Relaxed structures: YVOSe2

In YVOSe2, a fraction x of the V atoms was replaced by Fe. Every composition used one cell of 10 atoms with 2 of these sites, and the atoms and the lattice relaxed.

YVOSe2 (C2/m), spin-polarized, relaxed in PBEsol:
{"group": "C2/m", "cell": {"a": 11.429, "b": 3.655, "c": 8.248, "beta": 92.99}, "sites": [["O", "4i", 0.1665, 0.5, 0.4401], ["Se", "4i", 0.0554, 0, 0.7064], ["Se", "4i", 0.1473, 0.5, 0.0455], ["V", "2a", 0, 0, 0], ["V", "2d", 0, 0.5, 0.5], ["Y", "4i", 0.2292, 0, 0.3135]]}

Y2VFeO2Se4 (C2/m), spin-polarized, relaxed in HSE06 (doubtful):
{"group": "C2/m", "cell": {"a": 11.283, "b": 3.75, "c": 8.081, "beta": 91.08}, "sites": [["Fe", "2a", 0, 0, 0], ["O", "4i", 0.168, 0.5, 0.4411], ["Se", "4i", 0.0508, 0, 0.7085], ["Se", "4i", 0.1412, 0.5, 0.0307], ["V", "2d", 0, 0.5, 0.5], ["Y", "4i", 0.2273, 0, 0.3082]]}

YFeOSe2 (C2/m), spin-polarized, relaxed in r2SCAN (doubtful):
{"group": "C2/m", "cell": {"a": 11.142, "b": 3.818, "c": 8.223, "beta": 90.03}, "sites": [["Fe", "2a", 0, 0, 0], ["Fe", "2d", 0, 0.5, 0.5], ["O", "4i", 0.1715, 0.5, 0.4391], ["Se", "4i", 0.0477, 0, 0.7087], ["Se", "4i", 0.1446, 0.5, 0.0265], ["Y", "4i", 0.2306, 0, 0.315]]}
